Relaxed structures from a DFT study of Bi on In's site in In2O3 (Ia-3)

They can include metastable forms and reference structures, such as a clean host or a free molecule. Learned potentials proposed many of the starting structures, and made any amorphous part.

A periodic cell (1 Bi, 63 In and 96 O atoms), relaxed in HSE06:
160
Lattice="0 -10.157 -10.157 0 -10.157 10.157 -10.157 0 10.157" pbc="T T T"
In -2.192 -10.158 -7.623
In -0.003 -7.618 -7.271
O -0.964 -11.584 -6.455
O -1.415 -8.821 -6.038
In -2.52 -12.394 -5.124
In -0.003 -5.081 -5.076
O -3.736 -8.768 -4.184
O -1.419 -13.92 -4.116
O -4.14 -11.671 -3.798
O -1.255 -11.204 -3.741
O -0.972 -6.504 -3.731
In -2.195 -15.239 -2.542
Bi -2.855 -10.157 -2.54
In -2.195 -5.074 -2.537
In -0.001 -17.775 -2.194
In -5.103 -12.721 -2.192
O -3.733 -14.271 -1.42
O -6.424 -11.119 -1.422
O -0.972 -13.81 -1.347
O -1.255 -9.11 -1.337
O -4.141 -8.642 -1.28
O -0.97 -3.648 -1.344
O -1.422 -16.577 -0.97
O -1.419 -6.394 -0.962
O -3.735 -11.545 -0.896
In -0.003 -15.233 -0.002
In -2.541 -13.055 0.017
In -7.618 -12.346 -0.002
In -5.104 -10.135 0.025
In -2.52 -7.92 0.046
In -2.54 -2.88 -0.003
O -3.656 -16.582 0.969
O -1.415 -11.493 0.96
O -6.513 -8.803 0.984
O -3.663 -6.404 0.988
O -1.419 -1.34 0.957
O -0.969 -18.891 1.346
O -6.057 -11.576 1.35
O -4.109 -3.652 1.336
O -1.346 -14.266 1.423
O -4.113 -13.826 1.352
O -8.812 -11.124 1.417
O -3.732 -9.174 1.434
O -0.964 -8.73 1.377
O -6.426 -6.045 1.421
O -1.345 -4.104 1.422
In -0.003 -12.696 2.193
In -5.084 -7.611 2.204
In -2.89 -15.235 2.539
In -7.271 -10.161 2.543
In -2.192 -10.156 2.544
In -2.882 -5.078 2.539
In -5.074 -12.694 2.883
In -5.084 -2.546 2.875
O -8.806 -9.184 3.649
O -3.732 -0.983 3.645
O -4.113 -16.644 3.726
O -1.346 -16.205 3.655
O -6.418 -14.266 3.655
O -9.183 -13.817 3.732
O -0.969 -11.58 3.733
O -3.731 -11.127 3.657
O -6.05 -8.737 3.739
O -4.109 -6.505 3.742
O -1.345 -6.052 3.656
O -6.426 -4.112 3.658
O -3.656 -13.888 4.109
O -6.489 -11.502 4.104
O -1.419 -8.816 4.122
O -8.74 -6.426 4.109
O -3.663 -3.753 4.09
In -10.112 -10.179 5.045
In -2.541 -17.416 5.061
In -5.076 -15.231 5.079
In -7.603 -13.047 5.071
In -2.538 -12.351 5.08
In -5.075 -10.157 5.079
In 0 -10.159 5.081
In -7.615 -7.963 5.082
In -2.54 -7.277 5.082
In -5.083 -5.086 5.078
In -7.625 -2.892 5.077
O -6.507 -16.575 6.045
O -1.422 -13.894 6.049
O -8.686 -11.505 6.048
O -3.656 -8.816 6.052
O -6.502 -6.427 6.05
O -6.045 -13.818 6.423
O -4.106 -11.579 6.421
O -9.183 -8.743 6.423
O -0.97 -6.509 6.422
O -6.067 -3.676 6.422
O -6.424 -19.352 6.501
O -3.733 -16.199 6.498
O -8.806 -14.275 6.491
O -1.343 -11.129 6.5
O -6.414 -9.185 6.498
O -3.738 -6.051 6.499
O -8.821 -4.114 6.5
In -5.103 -17.75 7.271
In -10.119 -12.724 7.268
In -0.001 -12.696 7.273
In -5.076 -7.62 7.275
In -7.275 -15.23 7.621
In -7.949 -10.157 7.618
In -2.882 -10.157 7.618
In -7.275 -5.083 7.615
In -5.076 -12.694 7.961
In -10.119 -7.59 7.967
O -8.821 -16.2 8.736
O -3.738 -14.263 8.736
O -6.414 -11.129 8.737
O -1.343 -9.184 8.736
O -8.806 -6.039 8.744
O -6.068 -16.638 8.813
O -9.183 -11.571 8.813
O -4.106 -8.735 8.815
O -6.045 -6.496 8.812
O -9.186 -1.418 8.811
O -8.736 -18.965 9.188
O -6.502 -13.887 9.185
O -3.656 -11.498 9.183
O -8.686 -8.809 9.188
O -6.507 -3.738 9.191
In -7.625 -17.422 10.159
In -5.083 -15.228 10.158
In -7.615 -12.351 10.154
In -5.075 -10.157 10.157
In 0 -10.155 10.155
In -10.112 -10.135 10.19
In -2.538 -7.962 10.156
In -7.603 -7.267 10.165
In -10.156 -5.069 10.161
In -5.076 -5.082 10.157
O -8.74 -13.888 11.126
O -6.489 -8.812 11.132
O -8.732 -3.732 11.125
O -9.192 -16.652 11.503
O -6.05 -11.577 11.497
O -9.183 -6.497 11.503
O -8.806 -11.13 11.586
O -3.731 -9.187 11.578
O -6.418 -6.047 11.58
In -10.151 -2.542 12.337
In -5.074 -7.62 12.352
In -7.968 -15.235 12.696
In -7.271 -10.152 12.692
In -7.961 -5.078 12.696
In -10.151 -7.615 13.055
O -8.812 -9.19 13.818
O -9.192 -13.819 13.89
O -6.057 -8.738 13.886
O -6.513 -11.511 14.251
O -8.732 -6.424 14.267
In -5.104 -10.179 15.21
In -7.618 -7.968 15.237
In -10.156 -5.088 15.231
O -8.737 -11.506 16.204
O -9.186 -8.739 16.581
In -7.966 -10.157 17.775

A periodic cell (1 Bi, 63 In and 96 O atoms, charge +1, net moment 1 μB), relaxed in HSE06:
160
Lattice="0 -10.157 -10.157 0 -10.157 10.157 -10.157 0 10.157" pbc="T T T"
In -2.19 -10.159 -7.626
O -0.968 -11.576 -6.424
O -1.42 -8.817 -6.052
In -2.53 -12.362 -5.088
O -1.422 -13.894 -4.108
O -3.627 -8.821 -4.115
O -4.101 -11.568 -3.733
O -1.335 -11.136 -3.665
O -0.987 -6.495 -3.735
In 0 -12.696 -2.883
In -2.197 -15.237 -2.539
In -2.846 -10.209 -2.521
In -2.171 -5.061 -2.527
In -0.003 -17.774 -2.197
In -5.084 -12.699 -2.196
O -3.736 -14.262 -1.42
O -6.421 -11.115 -1.422
O -1.351 -9.186 -1.412
O -0.971 -13.814 -1.346
O -4.091 -8.759 -1.322
O -0.965 -3.654 -1.341
O -1.418 -16.578 -0.97
O -3.661 -11.503 -0.965
O -1.419 -6.424 -0.972
In -0.006 -15.231 0.001
In -2.537 -13.047 0.002
In -7.623 -12.354 0
In -5.08 -10.188 0.035
In -2.506 -7.954 0.036
In -5.077 -5.047 0.035
In -2.533 -2.881 0
O -3.658 -16.578 0.977
O -1.422 -11.501 0.968
O -6.495 -8.813 0.968
O -3.662 -6.422 0.968
O -1.419 -1.344 0.97
O -0.969 -18.892 1.343
O -4.11 -13.812 1.344
O -6.058 -11.585 1.349
O -4.099 -3.65 1.349
O -1.344 -14.263 1.421
O -8.813 -11.125 1.419
O -3.729 -9.187 1.417
O -0.962 -8.742 1.35
O -6.428 -6.048 1.417
O -1.344 -4.11 1.419
In 0 -12.696 2.194
In -5.078 -7.618 2.198
In 0 -2.539 2.193
In -2.884 -15.232 2.53
In -7.278 -10.157 2.545
In -2.191 -10.163 2.543
In -2.879 -5.079 2.545
In -5.074 -12.688 2.882
In -10.152 -7.621 2.883
In -0.005 -7.614 2.883
In -5.083 -2.548 2.882
O -1.339 -16.199 3.647
O -3.728 -0.98 3.65
O -4.112 -16.655 3.749
O -6.429 -14.255 3.65
O -9.189 -13.816 3.733
O -0.971 -11.581 3.735
O -3.735 -11.125 3.657
O -8.813 -9.183 3.658
O -6.051 -8.736 3.732
O -4.106 -6.499 3.732
O -1.344 -6.052 3.658
O -6.422 -4.11 3.657
O -3.654 -13.888 4.103
O -6.497 -11.499 4.108
O -1.418 -8.814 4.109
O -8.739 -6.421 4.109
O -3.66 -3.736 4.108
In -2.507 -17.418 5.043
In -5.089 -15.2 5.045
In -5.068 -0.035 5.045
In -7.627 -13.03 5.068
In -2.539 -12.347 5.08
In -10.149 -10.159 5.074
In -5.079 -10.153 5.08
In -0.004 -10.162 5.077
In -7.616 -7.958 5.081
In -2.541 -7.277 5.081
In -10.153 -5.074 5.077
In -5.078 -5.082 5.08
In -0.008 -5.077 5.074
In -7.618 -2.888 5.08
O -6.531 -16.572 6.041
O -1.423 -13.893 6.049
O -8.735 -11.498 6.049
O -3.658 -8.815 6.051
O -6.499 -6.42 6.051
O -6.056 -13.825 6.424
O -4.108 -11.581 6.42
O -9.191 -8.734 6.421
O -0.966 -6.501 6.421
O -6.049 -3.654 6.42
O -6.421 -19.365 6.485
O -3.736 -16.185 6.485
O -8.822 -14.257 6.492
O -1.342 -11.128 6.5
O -6.424 -9.184 6.499
O -3.733 -6.052 6.499
O -8.815 -4.108 6.5
Bi -5.079 -17.775 7.273
In 0 -12.696 7.27
In -5.078 -7.618 7.277
In -7.31 -15.184 7.636
In -7.96 -10.155 7.618
In -2.883 -10.156 7.618
In -7.273 -5.08 7.618
In -5.073 -12.693 7.961
In -10.154 -7.618 7.96
O -8.806 -16.206 8.745
O -3.736 -14.277 8.735
O -6.421 -11.13 8.736
O -1.341 -9.185 8.734
O -8.816 -6.05 8.734
O -6.066 -16.633 8.835
O -9.185 -11.578 8.811
O -4.107 -8.737 8.816
O -6.05 -6.498 8.816
O -9.192 -1.425 8.816
O -8.738 -18.968 9.186
O -6.496 -13.889 9.192
O -3.656 -11.505 9.185
O -8.739 -8.814 9.187
O -6.501 -3.73 9.185
In -7.65 -17.438 10.193
In -7.62 -12.346 10.159
In -10.151 -10.162 10.158
In -5.076 -10.158 10.157
In -0.005 -10.157 10.159
In -2.54 -7.96 10.157
In -7.617 -7.275 10.157
In -10.151 -5.078 10.159
In -5.081 -5.078 10.157
O -8.736 -13.892 11.125
O -6.499 -8.814 11.134
O -8.737 -3.734 11.127
O -9.195 -16.651 11.507
O -6.047 -11.581 11.5
O -9.188 -6.501 11.5
O -8.813 -11.13 11.577
O -3.735 -9.186 11.582
O -6.422 -6.05 11.582
In -5.079 -7.618 12.351
In -7.966 -15.229 12.7
In -7.273 -10.161 12.687
In -7.966 -5.077 12.688
O -8.818 -9.193 13.804
O -9.186 -13.811 13.892
O -6.045 -8.737 13.907
O -6.503 -11.504 14.26
O -8.737 -6.418 14.261
In -7.65 -7.975 15.2
O -8.733 -11.5 16.206
O -9.17 -8.741 16.579
In -7.986 -10.175 17.787

A periodic cell (1 Bi, 63 In and 96 O atoms, charge +2), relaxed in HSE06:
160
Lattice="0 -10.157 -10.157 0 -10.157 10.157 -10.157 0 10.157" pbc="T T T"
In -2.197 -10.141 -7.627
O -0.963 -11.586 -6.431
O -1.417 -8.82 -6.051
In -2.561 -12.314 -5.114
In 0 -5.078 -5.078
O -1.378 -13.929 -4.181
O -3.652 -8.82 -4.111
O -4.103 -11.584 -3.741
O -1.352 -11.164 -3.673
O -0.97 -6.502 -3.734
In -0.011 -12.646 -2.853
In -2.226 -15.246 -2.489
In -2.887 -10.161 -2.539
In -2.197 -5.081 -2.543
In -5.09 -12.689 -2.193
In -0.002 -7.623 -2.198
O -3.743 -14.257 -1.418
O -0.981 -13.821 -1.391
O -6.422 -11.131 -1.415
O -1.341 -9.199 -1.43
O -4.104 -8.742 -1.343
O -0.973 -3.662 -1.337
O -1.406 -16.588 -1.007
O -3.66 -11.504 -0.974
O -1.419 -6.428 -0.968
In -2.549 -13.032 0.009
In -7.617 -12.348 0.004
In -5.078 -10.158 0.001
In 0 -10.157 0
In -2.546 -7.964 -0.012
In -5.078 -5.078 0
In -0.011 -5.084 0
In -2.549 -2.882 -0.016
In 0 0 0
O -3.649 -16.577 0.958
O -1.418 -11.504 0.967
O -6.493 -8.814 0.974
O -3.651 -6.416 0.975
O -1.437 -1.338 0.959
O -0.968 -18.888 1.337
O -4.111 -13.817 1.347
O -6.053 -11.575 1.347
O -0.978 -8.739 1.336
O -4.119 -3.642 1.338
O -1.346 -14.264 1.396
O -8.819 -11.133 1.427
O -3.731 -9.183 1.418
O -6.416 -6.046 1.426
O -1.352 -4.115 1.429
In -5.074 -7.618 2.191
In -0.035 -2.518 2.157
In -2.881 -15.238 2.534
In -2.204 -10.166 2.529
In -7.272 -10.145 2.532
In -2.921 -5.043 2.518
In -5.07 -12.686 2.875
In -10.154 -7.614 2.882
In -5.094 -2.53 2.882
O -3.74 -0.959 3.642
O -4.111 -16.654 3.728
O -1.345 -16.205 3.655
O -6.47 -14.254 3.664
O -0.972 -11.553 3.733
O -3.732 -11.124 3.66
O -8.807 -9.189 3.66
O -6.036 -8.727 3.738
O -4.071 -6.484 3.726
O -1.306 -5.976 3.701
O -6.416 -4.106 3.662
O -9.259 -13.857 3.772
O -3.683 -13.89 4.107
O -6.496 -11.492 4.1
O -1.415 -8.766 4.098
O -8.734 -6.423 4.109
O -3.649 -3.726 4.115
In -2.535 -17.432 5.076
In -5.078 -15.246 5.072
In -7.567 -13.01 5.089
In -2.544 -12.355 5.081
In -10.151 -10.157 5.068
In -5.078 -10.157 5.078
In -0.006 -10.157 5.089
In -7.612 -7.959 5.076
In -2.589 -7.304 5.068
In -5.079 -5.068 5.085
Bi 0 -5.079 5.078
In -7.622 -2.882 5.081
In -5.078 0 5.078
O -6.508 -16.588 6.042
O -1.423 -13.89 6.048
O -6.474 -6.424 6.05
O -8.742 -11.548 6.059
O -3.661 -8.822 6.057
O -6.086 -13.83 6.431
O -4.121 -11.587 6.419
O -9.185 -8.761 6.424
O -0.898 -6.457 6.385
O -6.046 -3.66 6.429
O -6.416 -19.355 6.515
O -3.741 -16.208 6.495
O -8.85 -14.338 6.456
O -1.35 -11.125 6.497
O -6.425 -9.19 6.497
O -3.687 -6.06 6.493
O -8.812 -4.109 6.502
In -5.062 -17.784 7.275
In -0.003 -12.7 7.275
In -5.087 -7.628 7.282
In -7.235 -15.271 7.639
In -2.885 -10.169 7.625
In -7.953 -10.148 7.628
In -7.276 -5.076 7.623
In -10.122 -17.796 8
In -5.083 -12.696 7.966
O -8.805 -16.199 8.728
O -3.741 -14.268 8.731
O -6.425 -11.131 8.739
O -1.338 -9.181 8.73
O -6.038 -16.672 8.819
O -9.179 -11.575 8.821
O -4.104 -8.738 8.81
O -6.046 -6.497 8.81
O -8.811 -6.05 8.761
O -9.189 -1.426 8.82
O -8.72 -18.976 9.198
O -6.506 -13.898 9.182
O -3.664 -11.5 9.183
O -8.739 -8.81 9.19
O -6.508 -3.737 9.199
In -7.607 -7.282 10.148
In -7.608 -17.432 10.173
In -10.146 -15.229 10.157
In -7.611 -12.35 10.169
In -5.079 -10.156 10.156
In -2.54 -7.966 10.153
In -5.078 -5.078 10.157
O -8.738 -13.886 11.125
O -6.497 -8.81 11.131
O -8.751 -3.726 11.164
O -9.184 -16.652 11.494
O -6.053 -11.572 11.5
O -9.176 -6.493 11.548
O -8.816 -11.115 11.587
O -3.735 -9.183 11.572
O -6.414 -6.057 11.575
In -10.155 -12.691 12.355
In -5.067 -7.625 12.35
In -7.931 -5.068 12.646
In -7.96 -15.233 12.7
In -7.27 -10.153 12.696
In -10.146 -7.668 13.01
O -8.804 -9.15 13.83
O -9.187 -13.812 13.891
O -6.054 -8.73 13.898
O -6.505 -11.494 14.268
O -8.779 -6.385 14.338
In -7.596 -8 15.271
O -8.74 -11.494 16.208
O -9.194 -8.728 16.588
In -7.96 -10.173 17.784

A periodic cell (1 Bi, 63 In and 96 O atoms, charge +2), relaxed in HSE06:
160
Lattice="0 -10.157 -10.157 0 -10.157 10.157 -10.157 0 10.157" pbc="T T T"
In -2.194 -10.159 -7.624
O -0.969 -11.574 -6.421
O -1.436 -8.822 -6.037
In -2.527 -12.364 -5.092
O -1.418 -13.89 -4.106
O -3.703 -8.758 -4.102
O -4.109 -11.542 -3.734
O -1.344 -11.128 -3.666
O -1.013 -6.492 -3.735
In 0 -12.697 -2.883
In -2.196 -15.237 -2.539
In -2.852 -10.213 -2.521
In -2.158 -5.059 -2.508
In -0.003 -17.778 -2.198
In -5.091 -12.699 -2.2
O -3.734 -14.247 -1.421
O -6.428 -11.115 -1.428
O -1.385 -9.175 -1.41
O -4.15 -8.693 -1.409
O -0.969 -13.815 -1.348
O -0.958 -3.651 -1.333
O -1.407 -16.578 -0.97
O -3.672 -11.477 -0.968
O -1.408 -6.421 -0.969
In -0.002 -15.23 -0.001
In -2.538 -13.04 -0.002
In -7.629 -12.36 0.004
In -5.102 -10.187 0.024
In -2.497 -7.941 0.035
In -5.054 -5.049 0.024
In -2.528 -2.877 0.004
In -0.015 -0.004 0.009
O -3.656 -16.576 0.986
O -1.425 -11.498 0.961
O -6.497 -8.815 0.96
O -3.66 -6.422 0.959
O -1.423 -1.343 0.977
O -4.108 -13.807 1.343
O -6.064 -11.584 1.346
O -0.963 -8.741 1.35
O -4.092 -3.653 1.347
O -0.974 -18.89 1.351
O -1.34 -14.258 1.416
O -8.816 -11.126 1.422
O -3.729 -9.185 1.362
O -6.428 -6.052 1.362
O -1.34 -4.111 1.422
In 0 -12.697 2.191
In -5.078 -7.618 2.187
In 0 -2.54 2.199
In -2.877 -15.225 2.523
In -7.284 -10.16 2.548
In -2.193 -10.162 2.533
In -2.873 -5.076 2.548
In -5.074 -12.683 2.878
In -10.151 -7.622 2.883
In -0.005 -7.614 2.883
In -5.082 -2.553 2.877
O -1.337 -16.197 3.644
O -3.737 -11.118 3.646
O -6.42 -4.118 3.646
O -6.425 -14.258 3.655
O -9.187 -13.819 3.736
O -0.972 -11.582 3.732
O -8.817 -9.181 3.661
O -6.052 -8.735 3.721
O -4.104 -6.501 3.721
O -1.339 -6.055 3.66
O -3.731 -0.978 3.655
O -4.107 -16.652 3.771
O -3.647 -13.89 4.106
O -6.496 -11.501 4.109
O -1.417 -8.817 4.107
O -8.74 -6.419 4.107
O -3.66 -3.735 4.109
In -2.499 -17.411 5.033
In -5.077 -15.19 5.036
In -5.079 -0.046 5.036
In -7.629 -13.03 5.065
In -2.536 -12.342 5.078
In -10.147 -10.16 5.075
In -5.08 -10.15 5.078
In -0.003 -10.168 5.074
In -7.616 -7.956 5.081
In -2.54 -7.28 5.082
In -5.077 -5.086 5.078
In -0.009 -5.076 5.075
In -7.621 -2.894 5.078
O -6.453 -16.636 6.055
O -1.436 -13.901 6.055
O -8.739 -11.503 6.051
O -3.66 -8.817 6.052
O -6.497 -6.42 6.052
O -6.048 -13.851 6.423
O -4.108 -11.585 6.414
O -9.197 -8.732 6.423
O -0.959 -6.505 6.422
O -6.048 -3.652 6.414
O -8.812 -14.266 6.492
O -1.336 -11.129 6.5
O -6.427 -9.185 6.497
O -3.729 -6.052 6.497
O -8.82 -4.107 6.5
O -6.369 -19.303 6.568
O -3.787 -16.247 6.567
Bi -5.078 -17.775 7.239
In 0 -12.697 7.273
In -5.078 -7.618 7.279
In -7.304 -15.18 7.636
In -7.96 -10.156 7.618
In -2.883 -10.156 7.618
In -7.273 -5.081 7.618
In -5.066 -12.694 7.957
In -10.153 -7.615 7.959
O -6.006 -16.7 8.748
O -8.771 -16.218 8.747
O -3.729 -14.278 8.729
O -6.422 -11.146 8.735
O -1.342 -9.185 8.735
O -8.815 -6.051 8.735
O -9.187 -11.578 8.809
O -4.108 -8.739 8.82
O -6.049 -6.497 8.82
O -9.197 -1.428 8.824
O -8.748 -18.972 9.189
O -6.485 -13.916 9.189
O -3.655 -11.508 9.183
O -8.749 -8.815 9.187
O -6.501 -3.728 9.183
In -7.66 -17.452 10.192
In -7.618 -12.353 10.155
In -10.154 -10.163 10.156
In -5.075 -10.161 10.158
In -2.54 -7.958 10.159
In -7.616 -7.278 10.159
In -10.142 -5.076 10.166
In -5.081 -5.076 10.158
O -8.731 -13.896 11.119
O -6.5 -8.817 11.143
O -8.733 -3.736 11.135
O -9.194 -16.652 11.507
O -6.048 -11.586 11.5
O -9.182 -6.503 11.507
O -8.816 -11.135 11.573
O -3.74 -9.183 11.589
O -6.416 -6.054 11.589
In -5.078 -7.618 12.357
In -7.962 -15.232 12.69
In -7.28 -10.168 12.68
In -7.962 -5.077 12.69
O -8.819 -9.196 13.801
O -9.184 -13.811 13.889
O -6.049 -8.741 13.929
O -6.509 -11.503 14.263
O -8.72 -6.414 14.277
In -10.153 -15.226 15.231
In -7.657 -7.982 15.19
O -8.719 -11.492 16.212
O -9.143 -8.744 16.579
In -7.998 -10.177 17.806

The perfect supercell (32 In and 48 O atoms), relaxed in HSE06:
80
Lattice="0 10.157 0 0 0 -10.157 -10.157 0 0" pbc="T T T"
O -6.499 1.344 -9.187
O -3.658 3.734 -9.187
O -8.736 6.423 -9.187
O -1.421 8.813 -9.187
O -0.97 1.421 -8.813
O -9.187 3.658 -8.813
O -4.108 6.499 -8.813
O -6.049 8.736 -8.813
O -3.734 0.97 -8.736
O -6.423 4.108 -8.736
O -1.344 6.049 -8.736
O -8.813 9.187 -8.736
In -5.078 2.539 -7.963
In 0 7.618 -7.963
In -7.272 0 -7.618
In -2.194 0 -7.618
In -7.963 5.078 -7.618
In -2.885 5.078 -7.618
In 0 2.539 -7.272
In -5.078 7.618 -7.272
O -8.813 0.97 -6.499
O -1.344 4.108 -6.499
O -6.423 6.049 -6.499
O -3.734 9.187 -6.499
O -6.049 1.421 -6.423
O -4.108 3.658 -6.423
O -9.187 6.499 -6.423
O -0.97 8.736 -6.423
O -1.421 1.344 -6.049
O -8.736 3.734 -6.049
O -3.658 6.423 -6.049
O -6.499 8.813 -6.049
In -5.078 0 -5.078
In 0 0 -5.078
In -7.618 2.194 -5.078
In -2.539 2.885 -5.078
In -5.078 5.078 -5.078
In 0 5.078 -5.078
In -7.618 7.272 -5.078
In -2.539 7.963 -5.078
O -3.658 1.344 -4.108
O -6.499 3.734 -4.108
O -1.421 6.423 -4.108
O -8.736 8.813 -4.108
O -6.423 0.97 -3.658
O -9.187 1.421 -3.734
O -0.97 3.658 -3.734
O -3.734 4.108 -3.658
O -8.813 6.049 -3.658
O -6.049 6.499 -3.734
O -4.108 8.736 -3.734
O -1.344 9.187 -3.658
In -5.078 2.539 -2.885
In 0 7.618 -2.885
In -7.963 0 -2.539
In -2.885 0 -2.539
In -7.272 5.078 -2.539
In -2.194 5.078 -2.539
In 0 2.539 -2.194
In -5.078 7.618 -2.194
O -1.344 0.97 -1.421
O -8.813 4.108 -1.421
O -3.734 6.049 -1.421
O -6.423 9.187 -1.421
O -4.108 1.421 -1.344
O -6.049 3.658 -1.344
O -0.97 6.499 -1.344
O -9.187 8.736 -1.344
O -8.736 1.344 -0.97
O -1.421 3.734 -0.97
O -6.499 6.423 -0.97
O -3.658 8.813 -0.97
In -5.078 0 0
In 0 0 0
In -2.539 2.194 0
In -7.618 2.885 0
In -5.078 5.078 0
In 0 5.078 0
In -2.539 7.272 0
In -7.618 7.963 0
